Relaxed structures from a DFT study of an O vacancy holding one H in amorphous In-Ga oxide (In:Ga = 1:5)

They can include metastable forms and reference structures, such as a clean host or a free molecule. Learned potentials proposed many of the starting structures, and made any amorphous part.

A periodic cell (Ga60HIn12O107, charge +1), relaxed in HSE06:
180
Lattice="13.0567 0 0 0 13.0567 0 0 0 13.0567" pbc="T T T"
O 5.198 10.622 0.041
Ga 11.381 1.106 0.064
O 12.525 10.259 0.194
O 12.602 2.474 0.305
Ga 9.658 5.308 0.365
In 1.061 11.559 0.386
In 7.175 10.402 0.543
O 1.766 0.494 0.552
O 6.054 5.508 0.608
O 4.589 0.398 0.921
Ga 6.312 1.263 0.863
Ga 12.206 4.159 0.885
O 12.888 7.44 0.924
O 9.897 8.707 0.882
Ga 2.331 4.092 1.091
O 3.365 5.556 1.192
Ga 2.964 8.772 1.506
O 10.785 0.318 1.594
O 0.68 4.825 1.584
Ga 9.581 11.919 1.578
Ga 3.031 1.027 1.72
O 8.697 6.28 1.77
O 2.25 10.398 1.775
O 10.686 4.496 1.863
O 4.523 7.866 1.857
In 11.665 9.24 1.852
O 3.094 2.787 2.181
Ga 6.965 5.656 2.154
O 7.325 9.086 2.206
O 7.853 12.064 2.181
Ga 8.873 8.057 2.271
Ga 0.538 6.609 2.38
O 6.623 1.573 2.634
O 10.721 10.99 2.637
O 0.291 11.887 2.613
O 2.077 7.6 2.66
O 7.695 4.142 2.928
Ga 3.449 6.374 2.883
Ga 5.806 8.423 3.034
Ga 11.737 12.609 3.127
Ga 1.118 10.391 3.261
O 2.681 0.394 3.45
O 13.008 8.95 3.416
O 5.069 4.493 3.539
Ga 7.141 13.009 3.534
In 9.638 4.467 3.591
O 6.55 6.783 3.55
O 10.124 8.171 3.565
O 12.625 1.302 3.685
Ga 6.364 3.111 3.695
O 2.375 4.994 3.682
O 5.5 12.248 3.82
Ga 3.399 3.469 3.926
O 13.017 6.226 4.08
O 4.837 9.472 4.151
Ga 4.236 0.364 4.438
Ga 1.229 1.128 4.421
O 4.686 2.15 4.638
O 9.74 2.635 4.637
O 4.042 7.022 4.551
O 2.203 10.282 4.676
O 10.752 12.982 4.689
O 1.849 2.809 4.85
Ga 0.873 4.569 4.796
Ga 5.443 5.845 4.899
Ga 11.41 1.895 4.969
O 12.179 3.833 5.023
Ga 12.971 7.822 5.096
Ga 3.233 8.696 5.121
O 7.681 0.613 5.162
Ga 10.033 8.873 5.222
Ga 5.12 10.901 5.254
O 9.666 5.436 5.427
O 6.894 3.271 5.49
O 9.184 10.44 5.63
Ga 8.397 2.231 5.819
O 11.797 9.147 5.762
O 1.007 0.065 5.936
O 1.65 7.854 5.854
O 4.12 12.446 5.953
O 4.514 4.544 6.091
Ga 10.046 12.017 6.056
O 6.704 10.975 6.157
Ga 11.337 4.983 6.257
O 6.529 6.371 6.287
Ga 5.198 2.818 6.434
O 8.822 8.026 6.432
In 2.238 11.438 6.442
O 1.632 4.912 6.528
O 3.863 9.867 6.496
Ga 8.375 6.202 6.582
O 12.154 6.618 6.61
O 11.474 1.456 6.787
H 4.194 5.193 6.783
Ga 7.827 9.623 6.924
In 6.92 12.85 7.004
Ga 2.059 6.627 7.161
O 3.607 2.276 7.311
Ga 0.034 0.734 7.377
Ga 12.135 10.038 7.368
O 8.93 12.793 7.378
Ga 2.224 3.455 7.509
O 3.847 6.631 7.456
O 11.13 11.548 7.521
O 6.137 1.673 7.621
O 8.806 2.482 7.622
O 0.849 10.325 7.583
Ga 5.582 7.181 7.691
O 6.209 8.897 7.661
O 0.79 2.393 7.858
O 11.298 4.196 7.857
O 8.312 5.217 8.095
Ga 10.64 2.561 8.159
Ga 12.17 7.014 8.441
In 4.601 10.159 8.394
O 2.983 12.076 8.389
O 11.441 8.744 8.527
O 8.82 10.162 8.482
O 5.644 12.113 8.526
In 4.157 0.696 8.611
Ga 7.267 3.156 8.607
O 0.964 6.696 8.699
Ga 9.507 11.857 8.854
O 0.308 12.877 8.91
O 2.513 4.183 9.274
O 5.912 6.729 9.422
Ga 9.793 8.883 9.399
In 1.53 11.027 9.471
O 11.625 1.779 9.574
Ga 0.222 2.606 9.591
Ga 5.737 4.881 9.742
O 10.997 6.377 9.696
O 3.063 9.623 9.701
O 8.333 7.852 9.834
Ga 1.454 5.514 10.041
In 8.82 5.829 9.985
O 4.5 2.002 10.222
O 5.779 9.919 10.243
Ga 6.33 11.655 10.209
O 7.996 12.267 10.157
O 7.568 2.207 10.327
O 9.895 3.902 10.322
O 0.018 4.32 10.287
Ga 12.161 12.825 10.296
O 10.415 12.311 10.37
O 1.582 1.905 10.62
Ga 11.411 4.904 10.711
Ga 6.605 8.201 10.662
O 12.94 11.058 10.652
Ga 3.191 3.2 10.833
O 7.157 4.93 10.948
O 4.447 4.634 11.126
O 0.027 8.153 11.107
O 10.388 9.302 11.11
O 5.199 12.783 11.138
Ga 6.056 1.492 11.228
Ga 8.985 2.796 11.443
Ga 12.173 9.646 11.513
In 3.879 9.501 11.595
O 1.95 6.054 11.699
O 5.082 7.821 11.703
Ga 8.904 12.758 11.69
O 12.679 0.315 12.04
O 9.285 6.491 12.043
O 9.848 1.3 12.114
O 2.749 11.369 12.09
Ga 9.299 8.304 12.236
O 7.585 8.937 12.165
Ga 1.047 1.706 12.386
O 7.249 0.505 12.541
O 11.37 4.978 12.543
In 4.141 6.233 12.483
Ga 0.949 7.46 12.455
O 2.358 3.134 12.597
Ga 6.762 4.261 12.583
Ga 4.311 12.168 12.667
O 5.846 2.652 12.755
O 2.579 8.34 12.835
O 8.557 3.798 12.975
O 9.001 11.408 12.963

A periodic cell (Ga60HIn12O107, charge +1), relaxed in r2SCAN:
180
Lattice="13.0567 0 0 0 13.0567 0 0 0 13.0567" pbc="T T T"
O 9.302 11.237 0.011
O 5.011 10.477 0.091
Ga 11.336 1.078 0.185
O 12.458 10.237 0.158
O 12.466 2.551 0.251
Ga 9.599 5.286 0.324
O 6.159 5.452 0.401
In 0.91 11.633 0.381
In 7.144 10.622 0.571
O 1.711 0.533 0.67
Ga 6.267 0.957 0.772
Ga 12.201 4.263 0.86
O 12.993 7.526 0.931
O 9.934 8.534 0.967
O 4.491 0.267 1.084
Ga 2.336 4.03 1.238
O 3.393 5.487 1.235
Ga 3.107 8.821 1.422
O 0.685 4.86 1.592
O 10.841 0.239 1.72
O 10.616 4.353 1.75
O 4.653 7.844 1.652
O 2.247 10.37 1.672
Ga 9.672 11.803 1.706
O 8.681 6.161 1.778
In 11.688 9.212 1.83
Ga 2.983 1 1.894
Ga 6.877 5.478 2.084
O 7.336 9.06 2.101
Ga 8.812 7.946 2.326
O 3.033 2.752 2.382
Ga 0.585 6.655 2.395
O 7.948 11.813 2.363
O 6.632 1.382 2.536
O 2.161 7.638 2.546
O 0.319 11.795 2.64
O 7.731 3.928 2.651
O 10.79 10.883 2.8
Ga 3.415 6.324 2.868
Ga 5.873 8.325 2.958
O 5.217 4.549 3.202
Ga 1.195 10.28 3.22
Ga 11.795 12.533 3.265
O 13.021 8.877 3.394
Ga 6.331 3.018 3.484
In 9.582 4.477 3.493
O 6.688 6.723 3.451
Ga 7.133 12.904 3.517
O 2.757 0.32 3.665
O 2.332 5 3.68
O 9.994 8.007 3.692
O 12.708 1.189 3.812
O 12.968 6.192 4.042
O 5.484 12.136 3.973
Ga 3.465 3.576 4.146
O 9.872 2.52 4.271
O 5.082 9.303 4.268
O 4.146 7.01 4.38
Ga 1.32 1.18 4.547
O 4.803 2.175 4.51
Ga 4.348 0.404 4.633
O 2.339 10.227 4.606
Ga 0.851 4.592 4.84
Ga 5.492 5.759 4.751
O 10.719 12.925 4.776
Ga 11.452 1.867 5.028
O 1.865 2.869 4.986
Ga 12.866 7.8 5.043
O 7.709 0.477 5.136
O 12.201 3.78 5.124
O 7.007 3.302 5.228
Ga 3.371 8.608 5.266
Ga 9.931 8.812 5.295
Ga 5.397 10.774 5.266
Ga 8.462 2.16 5.371
O 9.616 5.265 5.466
O 4.429 4.478 5.667
O 1.543 7.9 5.696
O 9.059 10.36 5.746
O 11.714 9.122 5.755
O 1.207 0.146 6.091
O 6.535 6.407 6.136
Ga 9.902 11.999 6.122
Ga 5.297 2.998 6.343
O 4.695 0.012 6.366
Ga 11.282 4.835 6.377
O 3.99 10.211 6.404
In 2.171 11.354 6.373
Ga 8.318 6.091 6.535
O 1.657 5.043 6.55
O 12.06 6.533 6.591
O 8.841 7.906 6.622
O 6.635 10.895 6.602
O 11.602 1.393 6.849
O 9.101 2.501 7.013
O 3.716 7.591 6.954
Ga 2.052 6.783 7.051
In 6.798 13.02 7.085
Ga 7.832 9.508 7.163
O 3.692 2.487 7.271
Ga 12.079 10.087 7.324
Ga 0.192 0.855 7.5
Ga 5.417 7.095 7.488
O 0.805 10.312 7.53
O 8.806 12.728 7.506
O 6.372 2.156 7.642
Ga 2.31 3.637 7.569
O 11.033 11.544 7.561
O 0.873 2.539 7.974
O 11.287 4.025 7.988
O 6.205 8.695 8.009
O 8.156 5.011 8.076
Ga 10.549 2.346 8.222
Ga 7.847 3.151 8.223
Ga 12.192 7.105 8.338
O 2.957 12.019 8.28
In 3.958 0.757 8.386
O 5.099 5.607 8.429
In 4.707 10.319 8.359
O 1.008 6.933 8.617
O 11.544 8.829 8.551
O 8.874 9.99 8.653
O 5.614 12.386 8.757
Ga 9.473 11.743 8.941
O 0.38 12.902 8.991
O 2.49 4.41 9.314
Ga 9.879 8.58 9.426
In 1.5 11.021 9.434
O 8.861 2.286 9.516
Ga 13.027 2.991 9.552
O 10.794 6.67 9.551
O 3.093 9.626 9.593
O 11.625 1.782 9.704
O 8.183 7.705 9.745
In 8.657 5.691 10.046
Ga 1.447 5.777 10
O 4.003 2.031 10.149
H 6.842 1.508 10.25
O 12.949 4.76 10.158
Ga 5.325 5.492 10.153
O 8.025 12.098 10.322
Ga 12.184 12.885 10.344
O 5.723 10.1 10.358
Ga 6.259 11.919 10.444
O 10.453 12.279 10.408
O 10.131 4.27 10.569
O 6.908 4.613 10.637
Ga 6.75 8.516 10.612
O 12.915 11.023 10.636
O 1.241 2.286 10.721
Ga 2.909 3.358 10.906
Ga 11.441 5.497 10.874
Ga 5.527 1.588 11.034
O 5.331 7.293 11.005
O 13.048 8.054 11.128
O 10.362 9.169 11.13
Ga 9.375 2.756 11.234
O 4.304 4.633 11.41
O 4.965 12.848 11.367
In 3.841 9.598 11.484
Ga 12.144 9.603 11.48
O 1.948 6.05 11.715
Ga 9.034 12.554 11.792
O 9.105 6.512 12.034
O 2.585 11.354 12.058
O 12.67 0.252 12.167
O 9.782 1.22 12.223
O 7.57 9.082 12.184
Ga 9.25 8.33 12.347
Ga 6.77 4.073 12.427
Ga 0.966 1.766 12.472
Ga 1.004 7.439 12.476
O 5.925 2.409 12.698
O 8.587 3.753 12.702
O 11.456 5.423 12.691
In 4.269 6.382 12.702
O 2.829 8.228 12.727
O 2.365 3.063 12.755
Ga 4.103 12.081 12.831
O 7.178 12.741 12.893

A periodic cell (Ga60HIn12O107, charge +1), relaxed in HSE06:
180
Lattice="13.0567 0 0 0 13.0567 0 0 0 13.0567" pbc="T T T"
O 9.302 11.256 0.014
O 5.045 10.489 0.085
Ga 11.328 1.08 0.183
O 12.487 10.262 0.161
O 12.456 2.552 0.267
Ga 9.591 5.302 0.319
O 6.136 5.428 0.411
In 0.943 11.634 0.424
In 7.16 10.63 0.583
O 1.699 0.54 0.691
Ga 6.28 0.971 0.776
Ga 12.186 4.264 0.865
O 13.001 7.532 0.916
O 9.954 8.54 0.974
O 4.497 0.293 1.08
Ga 2.329 4.04 1.241
O 3.381 5.499 1.237
Ga 3.095 8.804 1.427
O 0.673 4.861 1.586
O 10.841 0.248 1.722
O 8.643 6.193 1.733
O 4.641 7.849 1.671
O 2.248 10.354 1.697
Ga 9.672 11.818 1.707
O 10.613 4.412 1.769
In 11.703 9.233 1.812
Ga 2.986 1.012 1.894
Ga 6.877 5.489 2.082
O 7.333 9.07 2.111
Ga 8.811 7.956 2.319
O 3.03 2.76 2.376
Ga 0.573 6.649 2.381
O 7.956 11.817 2.371
O 6.644 1.39 2.539
O 2.146 7.628 2.542
O 7.736 3.95 2.665
O 0.324 11.788 2.659
O 10.801 10.892 2.777
Ga 3.402 6.327 2.875
Ga 5.87 8.331 2.96
O 5.218 4.538 3.205
Ga 1.191 10.269 3.236
Ga 11.795 12.533 3.266
O 6.661 6.722 3.448
O 13.009 8.879 3.385
Ga 6.339 3.023 3.487
In 9.582 4.448 3.504
Ga 7.132 12.905 3.517
O 2.767 0.333 3.663
O 2.332 4.99 3.673
O 9.961 7.991 3.702
O 12.71 1.184 3.819
O 12.977 6.194 4.035
O 5.486 12.137 3.981
Ga 3.471 3.573 4.141
O 9.875 2.51 4.285
O 5.067 9.296 4.273
O 4.127 7.002 4.39
Ga 1.324 1.179 4.543
O 4.805 2.17 4.502
Ga 4.354 0.405 4.633
O 2.324 10.218 4.628
Ga 5.479 5.755 4.745
Ga 0.859 4.589 4.839
O 10.731 12.911 4.784
Ga 11.46 1.866 5.027
O 1.869 2.865 4.974
Ga 12.864 7.794 5.035
O 7.715 0.465 5.134
O 12.206 3.785 5.114
O 7.013 3.274 5.225
Ga 3.364 8.609 5.274
Ga 9.921 8.791 5.298
Ga 5.398 10.764 5.263
Ga 8.465 2.139 5.383
O 9.607 5.262 5.454
O 4.439 4.459 5.659
O 1.534 7.898 5.701
O 11.706 9.105 5.748
O 9.066 10.344 5.749
O 1.205 0.144 6.082
O 6.524 6.384 6.136
Ga 9.896 11.984 6.118
Ga 5.298 2.976 6.332
O 4.711 0.038 6.367
Ga 11.278 4.843 6.353
O 3.988 10.235 6.409
In 2.16 11.355 6.375
O 1.675 5.036 6.546
Ga 8.307 6.081 6.531
O 12.061 6.531 6.582
O 8.825 7.894 6.617
O 6.652 10.897 6.568
O 11.614 1.414 6.844
O 9.107 2.485 7.019
Ga 2.043 6.779 7.049
O 3.702 7.603 6.955
In 6.794 13.002 7.078
Ga 7.833 9.508 7.157
O 3.7 2.486 7.283
Ga 12.063 10.075 7.313
Ga 0.194 0.859 7.488
Ga 5.409 7.103 7.473
O 0.786 10.326 7.521
O 8.793 12.707 7.499
O 6.384 2.148 7.628
Ga 2.316 3.631 7.574
O 11.022 11.53 7.554
O 0.88 2.535 7.978
O 11.261 4.056 7.965
O 6.192 8.709 7.959
O 8.145 5.006 8.076
Ga 10.566 2.374 8.218
Ga 7.853 3.142 8.218
Ga 12.183 7.093 8.33
O 2.924 12.051 8.262
In 3.963 0.751 8.378
In 4.702 10.295 8.357
O 5.072 5.652 8.453
O 11.53 8.812 8.533
O 0.995 6.899 8.614
O 8.879 9.985 8.648
O 5.599 12.344 8.742
Ga 9.47 11.74 8.934
O 0.354 12.913 8.981
O 2.478 4.382 9.327
Ga 9.882 8.587 9.437
In 1.478 11.043 9.405
O 8.855 2.288 9.519
Ga 0.011 2.956 9.575
O 10.812 6.667 9.564
O 3.094 9.69 9.613
O 11.629 1.801 9.697
O 8.179 7.716 9.762
In 8.648 5.703 10.039
Ga 1.44 5.753 10.001
H 6.851 1.487 10.217
O 4.017 2.006 10.151
O 12.951 4.724 10.171
Ga 5.328 5.5 10.164
O 8.019 12.081 10.328
Ga 12.176 12.895 10.348
O 5.722 10.066 10.364
Ga 6.257 11.883 10.422
O 10.443 12.295 10.398
O 10.095 4.273 10.555
O 6.909 4.63 10.645
O 12.921 11.052 10.631
O 1.265 2.249 10.737
Ga 6.756 8.501 10.675
Ga 2.924 3.333 10.912
Ga 11.43 5.455 10.857
Ga 5.546 1.566 11.024
O 5.349 7.273 11.042
O 0.044 8.123 11.121
O 10.387 9.17 11.135
Ga 9.357 2.758 11.232
O 4.295 4.633 11.404
O 4.997 12.832 11.366
In 3.828 9.632 11.501
Ga 12.164 9.636 11.483
O 1.943 6.071 11.702
Ga 9.027 12.559 11.788
O 9.122 6.524 12.021
O 2.612 11.367 12.117
O 12.659 0.272 12.165
O 9.777 1.226 12.219
O 7.598 9.086 12.213
Ga 6.773 4.077 12.426
Ga 9.278 8.332 12.353
Ga 0.956 1.766 12.49
Ga 1.015 7.461 12.463
O 5.953 2.4 12.675
O 8.588 3.763 12.702
O 11.443 5.393 12.674
In 4.262 6.366 12.702
O 2.848 8.236 12.724
O 2.347 3.073 12.758
Ga 4.146 12.089 12.844
O 7.188 12.747 12.919
